Relaxed structures from a DFT study of Ru on Ni's site at the antiphase boundary on (110) in NiAl (Pm-3m)

They can include metastable forms and reference structures, such as a clean host or a free molecule. Learned potentials proposed many of the starting structures, and made any amorphous part.

A guest at one site (Al72Ni71Ru), relaxed in r2SCAN:
144
Lattice="0 8.1003 0 -8.5917 0 0 -1.4319 -2.842 24.3886" pbc="T T T"
Al -7.164 0.415 0.948
Al -4.301 0.416 0.95
Al -1.438 0.415 0.948
Ni -8.597 2.437 0.958
Ni -5.733 2.44 0.954
Ni -2.869 2.442 0.956
Al -7.165 4.465 0.952
Al -4.301 4.466 0.953
Al -1.437 4.465 0.952
Ni -8.597 6.49 0.952
Ni -5.733 6.489 0.952
Ni -2.87 6.491 0.952
Ni -8.597 0.413 2.968
Ni -5.733 0.412 2.971
Ni -2.869 0.412 2.971
Al -7.164 2.439 2.975
Al -4.301 2.438 2.974
Al -1.437 2.44 2.975
Ni -8.597 4.464 2.978
Ni -5.735 4.462 2.977
Ni -2.867 4.462 2.975
Al -7.164 6.488 2.971
Al -4.301 6.488 2.973
Al -1.438 6.488 2.971
Al -7.162 0.418 4.995
Al -4.301 0.416 4.998
Al -1.44 0.417 4.995
Ni -8.597 2.441 4.992
Ni -5.733 2.444 4.992
Ni -2.868 2.442 4.992
Al -7.169 4.467 5.007
Al -4.301 4.467 4.997
Al -1.434 4.467 5.007
Ni -8.597 6.498 4.982
Ni -5.735 6.49 4.99
Ni -2.867 6.49 4.989
Ni -8.597 0.418 7.012
Ni -5.736 0.423 7.03
Ni -2.867 0.423 7.03
Al -7.164 2.443 7.015
Al -4.301 2.44 7.012
Al -1.438 2.443 7.015
Ni -5.726 4.474 7.029
Ni -2.878 4.474 7.03
Al -7.166 6.488 7.01
Al -4.301 6.497 7.009
Al -1.436 6.488 7.01
Ni -8.598 4.463 7.058
Al -7.145 0.396 9.038
Al -1.456 0.397 9.038
Ni -8.597 2.421 9.041
Ni -5.727 2.437 9.035
Ni -2.878 2.437 9.036
Ni -8.599 6.449 9.024
Ni -5.727 6.463 9.032
Ni -2.875 6.465 9.032
Al -4.302 0.401 9.054
Al -7.161 4.444 9.059
Al -1.442 4.444 9.06
Al -4.301 4.451 9.059
Al -4.302 2.433 11.035
Al -7.156 2.451 11.042
Al -1.447 2.451 11.042
Al -7.138 6.459 11.033
Al -4.301 6.477 11.034
Al -1.466 6.46 11.034
Ru -8.597 0.393 11.073
Ni -5.715 0.4 11.079
Ni -2.887 0.402 11.076
Ni -5.729 4.449 11.069
Ni -2.872 4.448 11.07
Ni -8.597 4.458 11.069
Ni -4.3 -0.367 13.208
Al -5.739 1.645 13.244
Al -2.861 1.644 13.243
Ni -7.152 3.704 13.202
Ni -4.3 3.671 13.199
Ni -1.449 3.702 13.203
Al -8.596 5.713 13.233
Al -5.716 5.696 13.244
Al -2.884 5.696 13.244
Ni -7.131 -0.402 13.251
Ni -1.471 -0.403 13.252
Al -8.596 1.661 13.251
Al -8.597 -0.372 15.223
Al -5.724 -0.375 15.228
Al -2.876 -0.375 15.229
Ni -7.163 1.658 15.233
Ni -4.3 1.652 15.227
Ni -1.437 1.658 15.232
Al -8.596 3.68 15.201
Al -5.73 3.673 15.212
Al -2.87 3.673 15.212
Ni -7.158 5.705 15.224
Ni -4.3 5.691 15.239
Ni -1.442 5.705 15.225
Ni -7.165 -0.411 17.246
Ni -4.3 -0.405 17.247
Ni -1.435 -0.411 17.246
Ni -7.166 3.648 17.228
Ni -4.3 3.641 17.241
Ni -1.434 3.647 17.228
Al -8.596 5.676 17.25
Al -8.597 1.625 17.256
Al -5.734 1.625 17.255
Al -2.866 1.624 17.255
Al -5.732 5.674 17.255
Al -2.869 5.674 17.255
Al -8.596 -0.401 19.271
Al -5.733 -0.4 19.271
Al -2.867 -0.399 19.271
Ni -7.166 1.623 19.282
Ni -4.301 1.628 19.275
Ni -1.435 1.623 19.282
Al -8.596 3.648 19.264
Al -5.735 3.65 19.265
Al -2.866 3.65 19.265
Ni -7.166 5.672 19.274
Ni -4.3 5.676 19.278
Ni -1.436 5.672 19.274
Al -8.597 -2.42 21.293
Al -5.732 -2.42 21.293
Al -2.869 -2.42 21.295
Ni -7.165 -0.393 21.297
Ni -4.301 -0.393 21.295
Ni -1.436 -0.393 21.297
Al -8.597 1.631 21.297
Al -5.733 1.63 21.296
Al -2.868 1.63 21.296
Ni -7.164 3.658 21.291
Ni -4.3 3.656 21.29
Ni -1.437 3.659 21.29
Ni -7.164 -2.422 23.311
Ni -4.301 -2.424 23.315
Ni -1.437 -2.423 23.313
Al -8.597 -0.397 23.319
Al -5.732 -0.398 23.319
Al -2.869 -0.398 23.318
Ni -7.164 1.628 23.317
Ni -4.3 1.626 23.316
Ni -1.437 1.629 23.317
Al -8.597 3.653 23.315
Al -5.732 3.652 23.315
Al -2.869 3.652 23.315

A guest at one site (Al72Ni71Ru), relaxed in r2SCAN:
144
Lattice="0 8.1003 0 -8.5917 0 0 -1.4319 -2.842 24.3886" pbc="T T T"
Al -7.163 0.415 0.947
Al -4.301 0.416 0.948
Al -1.438 0.415 0.948
Ni -8.597 2.44 0.942
Ni -5.732 2.442 0.946
Ni -2.869 2.442 0.947
Al -7.164 4.468 0.948
Al -4.301 4.468 0.949
Al -1.438 4.469 0.949
Ni -8.597 6.491 0.957
Ni -5.736 6.492 0.956
Ni -2.866 6.492 0.955
Ni -8.596 0.424 2.962
Ni -5.736 0.413 2.971
Ni -2.866 0.413 2.971
Al -7.162 2.443 2.965
Al -4.301 2.442 2.965
Al -1.439 2.442 2.965
Ni -8.597 4.46 2.967
Ni -5.735 4.468 2.972
Ni -2.866 4.466 2.972
Al -7.172 6.492 2.984
Al -4.3 6.492 2.971
Al -1.43 6.492 2.984
Al -7.165 0.419 4.995
Al -4.301 0.424 4.994
Al -1.438 0.419 4.995
Ni -8.596 2.448 4.967
Ni -5.732 2.447 4.981
Ni -2.871 2.447 4.982
Al -7.166 4.476 4.999
Al -4.301 4.47 4.994
Al -1.436 4.476 4.999
Ni -8.597 6.5 5.041
Ni -5.726 6.497 4.996
Ni -2.876 6.497 4.996
Ni -8.599 0.424 7.025
Ni -5.723 0.424 7.025
Ni -2.879 0.424 7.024
Al -7.14 2.45 6.986
Al -4.302 2.451 7.011
Al -1.462 2.45 6.985
Ni -8.597 4.473 7.043
Ni -5.721 4.49 7.026
Ni -2.883 4.49 7.026
Al -7.159 6.498 7.028
Al -4.301 6.502 7.025
Al -1.444 6.498 7.029
Ru -8.598 2.428 9.024
Ni -5.719 2.431 9.046
Ni -2.885 2.431 9.045
Al -7.143 0.385 9.067
Al -4.301 0.404 9.068
Al -1.459 0.385 9.067
Al -7.142 4.475 9.071
Al -4.301 4.458 9.067
Al -1.46 4.476 9.071
Ni -8.598 6.48 9.054
Ni -5.729 6.481 9.058
Ni -2.874 6.481 9.058
Al -4.301 2.429 11.046
Al -7.172 6.485 11.049
Al -4.302 6.483 11.048
Al -1.431 6.484 11.049
Ni -8.597 0.416 11.073
Ni -5.724 0.391 11.089
Ni -2.877 0.39 11.088
Al -7.144 2.436 11.06
Al -1.46 2.437 11.06
Ni -8.596 4.454 11.076
Ni -5.723 4.46 11.088
Ni -2.88 4.46 11.088
Ni -7.173 -0.372 13.204
Ni -4.301 -0.379 13.215
Ni -1.427 -0.373 13.204
Al -8.597 1.65 13.245
Al -5.73 1.64 13.243
Al -2.87 1.639 13.243
Ni -7.157 3.675 13.209
Ni -4.3 3.674 13.209
Ni -1.445 3.675 13.208
Al -8.596 5.686 13.236
Al -5.731 5.697 13.243
Al -2.869 5.698 13.243
Al -8.596 -0.383 15.213
Al -5.733 -0.385 15.213
Al -2.867 -0.384 15.212
Ni -7.163 1.639 15.227
Ni -4.3 1.643 15.228
Ni -1.437 1.64 15.228
Al -8.596 3.666 15.213
Al -5.733 3.667 15.214
Al -2.867 3.666 15.214
Ni -7.166 5.695 15.221
Ni -4.299 5.69 15.229
Ni -1.434 5.695 15.222
Ni -7.164 -0.418 17.235
Ni -4.299 -0.415 17.237
Ni -1.435 -0.419 17.238
Ni -7.164 3.632 17.24
Ni -4.3 3.636 17.236
Ni -1.435 3.632 17.24
Al -8.596 5.664 17.249
Al -5.734 5.666 17.25
Al -2.867 5.666 17.249
Al -8.596 1.616 17.25
Al -5.732 1.616 17.251
Al -2.868 1.616 17.251
Al -8.596 -0.404 19.264
Al -5.732 -0.404 19.263
Al -2.869 -0.404 19.265
Ni -7.165 1.621 19.276
Ni -4.3 1.622 19.274
Ni -1.436 1.619 19.273
Al -8.596 3.646 19.266
Al -5.733 3.646 19.265
Al -2.867 3.646 19.266
Ni -7.164 5.672 19.274
Ni -4.3 5.67 19.273
Ni -1.437 5.673 19.273
Al -8.597 -2.422 21.292
Al -5.732 -2.423 21.291
Al -2.868 -2.423 21.292
Ni -7.164 -0.395 21.287
Ni -4.301 -0.397 21.29
Ni -1.437 -0.394 21.288
Al -8.598 1.629 21.293
Al -5.732 1.628 21.292
Al -2.868 1.628 21.293
Ni -7.164 3.655 21.292
Ni -4.3 3.653 21.29
Ni -1.437 3.657 21.291
Ni -7.164 -2.426 23.312
Ni -4.301 -2.424 23.312
Ni -1.437 -2.422 23.316
Al -8.595 -0.399 23.311
Al -5.733 -0.399 23.312
Al -2.87 -0.399 23.311
Ni -7.163 1.626 23.312
Ni -4.301 1.627 23.313
Ni -1.437 1.621 23.316
Al -8.598 3.65 23.316
Al -5.733 3.651 23.318
Al -2.868 3.651 23.315

A guest at one site (Al72Ni71Ru), relaxed in r2SCAN:
144
Lattice="0 8.1003 0 -8.5917 0 0 -1.4319 -2.842 24.3886" pbc="T T T"
Al -7.161 0.418 0.943
Al -4.301 0.418 0.944
Al -1.441 0.418 0.943
Ni -8.597 2.433 0.94
Ni -2.865 2.445 0.949
Al -4.3 4.469 0.945
Ni -8.597 6.5 0.941
Ni -5.736 6.492 0.95
Ni -2.866 6.491 0.949
Ni -5.736 2.447 0.95
Al -7.172 4.468 0.956
Al -1.431 4.468 0.956
Ni -8.596 0.418 2.953
Ni -5.732 0.418 2.969
Ni -2.87 0.418 2.97
Al -7.169 2.447 2.972
Al -4.301 2.442 2.963
Al -1.433 2.447 2.972
Ni -8.597 4.47 3.009
Ni -5.73 4.467 2.972
Ni -2.872 4.467 2.973
Al -7.167 6.492 2.971
Al -4.301 6.496 2.963
Al -1.434 6.493 2.971
Al -7.144 0.426 4.978
Al -4.302 0.425 4.999
Al -1.458 0.426 4.978
Ni -8.598 2.446 5.008
Ni -5.723 2.458 4.983
Ni -2.88 2.459 4.983
Al -7.162 4.476 5.007
Al -4.301 4.475 5.001
Al -1.441 4.476 5.007
Ni -8.597 6.511 5.007
Ni -5.721 6.491 4.983
Ni -2.881 6.492 4.983
Ru -8.598 0.426 7.04
Ni -5.718 0.436 7.041
Ni -2.886 0.436 7.04
Al -7.14 2.476 7.026
Al -4.301 2.455 7.024
Al -1.463 2.476 7.026
Ni -8.598 4.486 7.041
Ni -5.726 4.484 7.038
Ni -2.878 4.484 7.037
Al -7.136 6.48 7.025
Al -4.302 6.503 7.023
Al -1.466 6.48 7.025
Ni -8.597 6.485 9.048
Al -7.145 0.405 9.097
Al -4.301 0.406 9.077
Al -1.459 0.405 9.098
Ni -8.597 2.427 9.056
Ni -5.723 2.437 9.066
Ni -2.88 2.438 9.066
Al -7.159 4.456 9.066
Al -4.301 4.455 9.07
Al -1.444 4.456 9.066
Ni -5.72 6.472 9.066
Ni -2.883 6.473 9.065
Al -7.166 2.431 11.046
Al -1.437 2.431 11.046
Ni -8.597 4.453 11.05
Al -7.162 6.475 11.044
Al -1.44 6.475 11.044
Ni -8.597 0.395 11.098
Ni -5.732 0.396 11.086
Ni -2.87 0.396 11.087
Al -4.302 2.426 11.054
Ni -5.726 4.447 11.078
Ni -2.875 4.447 11.079
Al -4.301 6.48 11.052
Ni -7.162 -0.383 13.205
Ni -4.3 -0.375 13.206
Ni -1.439 -0.383 13.205
Al -8.596 1.64 13.243
Al -5.736 1.641 13.242
Al -2.864 1.642 13.242
Ni -7.167 3.679 13.196
Ni -4.301 3.669 13.208
Ni -1.433 3.679 13.195
Al -8.596 5.692 13.235
Al -5.729 5.691 13.239
Al -2.87 5.691 13.239
Al -8.596 -0.389 15.209
Al -5.732 -0.388 15.211
Al -2.868 -0.388 15.21
Ni -7.165 1.635 15.227
Ni -4.3 1.64 15.223
Ni -1.434 1.635 15.227
Al -8.596 3.661 15.207
Al -5.735 3.662 15.209
Al -2.865 3.662 15.208
Ni -7.164 5.685 15.22
Ni -4.3 5.687 15.225
Ni -1.436 5.686 15.222
Ni -7.164 -0.416 17.236
Ni -4.299 -0.414 17.234
Ni -1.435 -0.418 17.234
Al -8.596 1.616 17.249
Al -5.733 1.616 17.248
Al -2.868 1.616 17.248
Ni -7.164 3.635 17.234
Ni -4.3 3.633 17.233
Ni -1.435 3.635 17.234
Al -8.596 5.665 17.246
Al -5.732 5.666 17.246
Al -2.869 5.666 17.247
Al -8.597 -0.403 19.263
Al -5.732 -0.404 19.262
Al -2.868 -0.404 19.263
Ni -7.164 1.623 19.274
Ni -4.3 1.621 19.272
Ni -1.437 1.623 19.27
Al -8.597 3.647 19.263
Al -5.732 3.647 19.261
Al -2.868 3.647 19.262
Ni -7.163 5.673 19.268
Ni -4.301 5.671 19.271
Ni -1.437 5.673 19.269
Al -8.596 -2.422 21.287
Al -5.733 -2.422 21.289
Al -2.87 -2.422 21.287
Ni -7.164 -0.395 21.287
Ni -4.301 -0.394 21.289
Ni -1.437 -0.398 21.29
Al -8.598 1.628 21.291
Al -5.733 1.628 21.292
Al -2.867 1.628 21.29
Ni -7.164 3.653 21.287
Ni -4.301 3.655 21.287
Ni -1.437 3.658 21.291
Ni -7.164 -2.424 23.308
Ni -4.301 -2.423 23.308
Ni -1.437 -2.425 23.307
Al -8.595 -0.398 23.311
Al -5.733 -0.398 23.314
Al -2.87 -0.397 23.311
Ni -7.166 1.626 23.313
Ni -4.299 1.627 23.312
Ni -1.437 1.626 23.316
Al -8.595 3.65 23.311
Al -5.733 3.651 23.314
Al -2.87 3.65 23.312

A guest at one site (Al72Ni71Ru), relaxed in r2SCAN:
144
Lattice="0 8.1003 0 -8.5917 0 0 -1.4319 -2.842 24.3886" pbc="T T T"
Al -7.143 0.417 0.922
Al -4.301 0.416 0.942
Al -1.458 0.417 0.922
Ni -5.722 2.45 0.941
Ni -2.88 2.451 0.941
Al -4.301 4.467 0.949
Ni -5.722 6.483 0.94
Ni -2.879 6.484 0.94
Ni -8.597 2.437 0.957
Al -7.161 4.466 0.953
Al -1.441 4.466 0.953
Ni -8.597 6.496 0.955
Ru -8.597 0.414 2.977
Ni -5.716 0.413 2.981
Ni -2.886 0.412 2.979
Al -4.301 2.441 2.979
Al -7.139 2.461 2.979
Al -1.462 2.461 2.979
Ni -8.597 4.462 2.979
Ni -5.725 4.463 2.98
Ni -2.876 4.463 2.98
Al -7.14 6.468 2.979
Al -4.301 6.488 2.978
Al -1.461 6.468 2.979
Al -7.145 0.421 5.038
Al -4.301 0.421 5.02
Al -1.458 0.421 5.038
Ni -8.596 2.44 4.997
Ni -5.722 2.454 5.015
Ni -2.88 2.455 5.016
Al -7.162 4.471 5.009
Al -4.301 4.472 5.013
Al -1.44 4.471 5.009
Ni -8.597 6.499 4.999
Ni -5.722 6.487 5.014
Ni -2.879 6.488 5.014
Al -4.301 2.45 7.04
Al -7.167 2.455 7.034
Al -1.434 2.455 7.033
Ni -8.597 4.484 7.008
Ni -5.729 4.484 7.045
Ni -2.875 4.483 7.045
Al -7.166 6.5 7.033
Al -4.301 6.505 7.039
Al -1.436 6.499 7.033
Ni -8.598 0.433 7.068
Ni -5.734 0.434 7.051
Ni -2.869 0.433 7.052
Al -7.163 0.406 9.078
Al -4.301 0.407 9.076
Al -1.44 0.406 9.078
Ni -8.598 2.424 9.065
Ni -5.737 2.433 9.058
Ni -2.866 2.433 9.058
Al -7.172 4.457 9.062
Al -4.301 4.456 9.073
Al -1.43 4.457 9.062
Ni -8.597 6.489 9.062
Ni -5.737 6.48 9.058
Ni -2.867 6.479 9.058
Al -7.166 2.432 11.044
Al -4.301 2.43 11.042
Al -1.437 2.432 11.044
Al -7.166 6.479 11.043
Al -4.301 6.48 11.041
Al -1.437 6.48 11.043
Ni -8.596 0.4 11.083
Ni -5.733 0.398 11.081
Ni -2.869 0.399 11.081
Ni -8.596 4.449 11.074
Ni -5.735 4.449 11.074
Ni -2.866 4.45 11.073
Ni -7.165 -0.377 13.202
Ni -4.3 -0.375 13.2
Ni -1.437 -0.378 13.201
Al -8.596 1.643 13.236
Al -5.733 1.643 13.236
Al -2.867 1.643 13.236
Ni -7.165 3.676 13.2
Ni -4.301 3.675 13.198
Ni -1.437 3.677 13.199
Al -8.597 5.693 13.235
Al -5.731 5.693 13.233
Al -2.869 5.693 13.234
Al -8.597 -0.383 15.206
Al -5.732 -0.384 15.205
Al -2.868 -0.384 15.206
Ni -7.164 1.642 15.222
Ni -4.3 1.64 15.221
Ni -1.436 1.643 15.22
Al -8.597 3.666 15.206
Al -5.732 3.666 15.204
Al -2.868 3.666 15.205
Ni -7.163 5.693 15.217
Ni -4.3 5.691 15.219
Ni -1.437 5.692 15.218
Ni -7.163 -0.414 17.229
Ni -4.3 -0.412 17.23
Ni -1.436 -0.417 17.233
Al -8.598 1.618 17.244
Al -5.732 1.618 17.247
Al -2.867 1.618 17.244
Ni -7.163 3.635 17.23
Ni -4.3 3.637 17.229
Ni -1.436 3.639 17.233
Al -8.595 5.668 17.24
Al -5.732 5.668 17.242
Al -2.87 5.668 17.241
Al -8.595 -0.402 19.257
Al -5.733 -0.402 19.259
Al -2.869 -0.401 19.258
Ni -7.167 1.622 19.271
Ni -4.298 1.623 19.269
Ni -1.437 1.622 19.272
Al -8.595 3.646 19.257
Al -5.732 3.647 19.259
Al -2.869 3.646 19.257
Ni -7.164 5.672 19.263
Ni -4.301 5.673 19.264
Ni -1.437 5.672 19.26
Al -8.593 -2.422 21.28
Al -5.733 -2.422 21.281
Al -2.872 -2.422 21.28
Ni -7.167 -0.393 21.283
Ni -4.298 -0.394 21.283
Ni -1.437 -0.403 21.277
Al -8.604 1.628 21.296
Al -5.732 1.628 21.284
Al -2.862 1.628 21.295
Ni -7.168 3.653 21.283
Ni -4.298 3.653 21.283
Ni -1.437 3.663 21.275
Ni -7.164 -2.424 23.302
Ni -4.301 -2.425 23.303
Ni -1.436 -2.425 23.286
Al -8.598 -0.397 23.308
Al -5.732 -0.401 23.302
Al -2.867 -0.397 23.308
Ni -7.159 1.626 23.309
Ni -4.305 1.626 23.309
Ni -1.436 1.626 23.347
Al -8.598 3.649 23.307
Al -2.867 3.648 23.307
Al -5.733 3.653 23.302

A guest at one site (Al72Ni71Ru), relaxed in r2SCAN:
144
Lattice="0 8.1003 0 -8.5917 0 0 -1.4319 -2.842 24.3886" pbc="T T T"
Al -7.139 0.392 0.954
Al -4.301 0.413 0.954
Al -1.463 0.392 0.954
Ru -8.597 2.438 0.953
Ni -5.717 2.439 0.957
Ni -2.885 2.439 0.955
Al -7.139 4.487 0.954
Al -4.301 4.466 0.954
Al -1.463 4.487 0.955
Ni -8.597 6.489 0.955
Ni -5.725 6.49 0.957
Ni -2.878 6.49 0.956
Ni -8.597 0.416 2.977
Ni -5.721 0.403 2.996
Ni -2.879 0.404 2.997
Al -7.145 2.438 3.01
Al -4.3 2.439 2.99
Al -1.458 2.438 3.009
Ni -8.596 4.456 2.979
Ni -5.723 4.47 2.996
Ni -2.88 4.471 2.996
Al -7.161 6.489 2.979
Al -4.301 6.489 2.984
Al -1.44 6.488 2.979
Al -7.167 0.419 5.016
Al -4.301 0.424 5.023
Al -1.435 0.419 5.016
Ni -8.598 2.447 5.028
Ni -5.732 2.446 5.01
Ni -2.869 2.446 5.012
Al -7.167 4.474 5.017
Al -4.301 4.47 5.023
Al -1.436 4.474 5.016
Ni -8.597 6.496 4.97
Ni -5.729 6.497 5.005
Ni -2.873 6.497 5.006
Ni -5.737 0.433 7.046
Ni -2.867 0.431 7.045
Al -7.161 2.453 7.036
Al -4.301 2.453 7.035
Al -1.441 2.453 7.037
Ni -5.736 4.486 7.046
Ni -2.867 4.486 7.045
Al -7.171 6.503 7.023
Al -4.302 6.503 7.033
Al -1.431 6.503 7.023
Ni -8.597 0.442 7.053
Ni -8.598 4.477 7.053
Al -7.165 0.406 9.071
Al -4.301 0.406 9.069
Al -1.438 0.406 9.071
Ni -8.597 2.432 9.06
Ni -5.733 2.432 9.058
Ni -2.869 2.432 9.059
Al -7.165 4.459 9.071
Al -4.301 4.458 9.069
Al -1.438 4.459 9.071
Ni -8.598 6.482 9.051
Ni -5.735 6.482 9.054
Ni -2.868 6.483 9.053
Al -7.164 2.431 11.042
Al -4.301 2.43 11.041
Al -1.438 2.431 11.042
Al -7.167 6.482 11.039
Al -4.301 6.481 11.038
Al -1.436 6.481 11.039
Ni -8.597 0.404 11.073
Ni -5.732 0.399 11.075
Ni -2.869 0.4 11.076
Ni -8.596 4.45 11.074
Ni -5.732 4.45 11.076
Ni -2.869 4.45 11.076
Ni -7.165 -0.373 13.195
Ni -4.301 -0.375 13.197
Ni -1.435 -0.374 13.195
Al -8.596 1.646 13.234
Al -5.731 1.644 13.233
Al -2.868 1.644 13.234
Ni -7.164 3.676 13.198
Ni -4.301 3.675 13.198
Ni -1.437 3.677 13.197
Al -8.596 5.694 13.233
Al -5.732 5.695 13.232
Al -2.868 5.695 13.233
Al -8.595 -0.384 15.2
Al -5.732 -0.384 15.201
Al -2.869 -0.383 15.2
Ni -7.163 1.642 15.217
Ni -4.3 1.643 15.218
Ni -1.436 1.639 15.22
Al -8.597 3.666 15.204
Al -5.732 3.667 15.205
Al -2.867 3.667 15.204
Ni -7.164 5.691 15.216
Ni -4.3 5.692 15.217
Ni -1.436 5.695 15.219
Ni -7.163 -0.414 17.224
Ni -4.3 -0.413 17.224
Ni -1.436 -0.414 17.223
Al -8.595 1.619 17.24
Al -5.732 1.619 17.242
Al -2.87 1.619 17.24
Ni -7.166 3.636 17.231
Ni -4.298 3.637 17.229
Ni -1.436 3.636 17.233
Al -8.595 5.667 17.24
Al -5.732 5.668 17.241
Al -2.869 5.667 17.24
Al -8.592 -0.403 19.251
Al -5.732 -0.403 19.252
Al -2.872 -0.404 19.251
Ni -7.167 1.625 19.265
Ni -4.297 1.623 19.265
Ni -1.437 1.613 19.256
Al -8.602 3.647 19.265
Al -5.732 3.647 19.255
Al -2.863 3.647 19.265
Ni -7.167 5.671 19.264
Ni -4.298 5.67 19.264
Ni -1.436 5.679 19.256
Al -8.598 -2.425 21.283
Al -5.733 -2.421 21.277
Al -2.867 -2.424 21.283
Ni -7.164 -0.395 21.277
Ni -4.301 -0.395 21.278
Ni -1.436 -0.395 21.262
Al -8.599 1.63 21.284
Al -5.733 1.626 21.277
Al -2.866 1.63 21.284
Ni -7.16 3.654 21.284
Ni -4.304 3.654 21.285
Ni -1.437 3.657 21.32
Ni -7.153 -2.433 23.299
Ni -4.311 -2.432 23.299
Ni -1.437 -2.419 23.317
Al -8.575 -0.4 23.285
Al -5.733 -0.4 23.306
Al -2.89 -0.399 23.285
Ni -7.154 1.633 23.299
Ni -4.312 1.634 23.299
Ni -1.436 1.62 23.32
Al -8.592 3.65 23.316
Al -5.733 3.651 23.312
Al -2.873 3.65 23.316
